Relaxed surfaces of Sc5Zr3N8 (R-3m)

Miller indices refer to the conventional cell with roughly a = 6.4 Å, c = 15.8 Å. A slab's termination, or an adsorbate's site, needn't be the most stable one. Unless it was free, the lattice is the bulk crystal's, which may come from another functional.

A (01-12) slab (24 N, 15 Sc and 9 Zr atoms), relaxed in r2SCAN with the first 16 atoms held:
48
Lattice="6.4053 0 0 0 6.4068 0 0 0 26.3297" pbc="T T F"
Sc 0.001 0 12.035
Zr 3.204 0 12.035
N 1.606 1.598 12.03
N 4.802 1.598 12.04
Sc 0.001 3.203 12.035
Sc 3.204 3.203 12.035
N 1.606 4.809 12.03
N 4.802 4.809 12.04
N 3.205 0 14.3
N 6.4 0 14.3
Sc 1.604 1.602 14.3
Zr 4.806 1.602 14.3
N 0.002 3.203 14.3
N 3.212 3.203 14.3
Sc 1.604 4.805 14.3
Zr 4.806 4.805 14.3
N 1.593 1.612 7.531
N 4.82 1.616 7.516
N 1.593 4.795 7.531
N 4.82 4.791 7.516
Sc 3.221 0 7.576
Sc 6.393 0 7.575
Sc 3.216 3.203 7.574
Zr 6.385 3.203 7.592
N 0.004 0 9.748
N 3.214 0 9.738
N 3.203 3.203 9.748
N 6.4 3.203 9.72
Zr 1.612 1.594 9.782
Sc 4.8 1.594 9.79
Zr 1.612 4.813 9.782
Sc 4.8 4.812 9.79
Sc 3.222 0 16.538
Sc 6.393 0 16.545
Sc 3.215 3.203 16.545
Zr 6.383 3.203 16.544
N 1.604 1.6 16.613
N 4.803 1.599 16.589
N 1.604 4.806 16.613
N 4.803 4.807 16.589
Zr 1.608 1.596 18.728
Sc 4.8 1.596 18.747
Zr 1.608 4.811 18.728
Sc 4.8 4.81 18.747
N 0.021 0 18.82
N 3.183 0 18.832
N 0.016 3.203 18.831
N 3.184 3.203 18.819
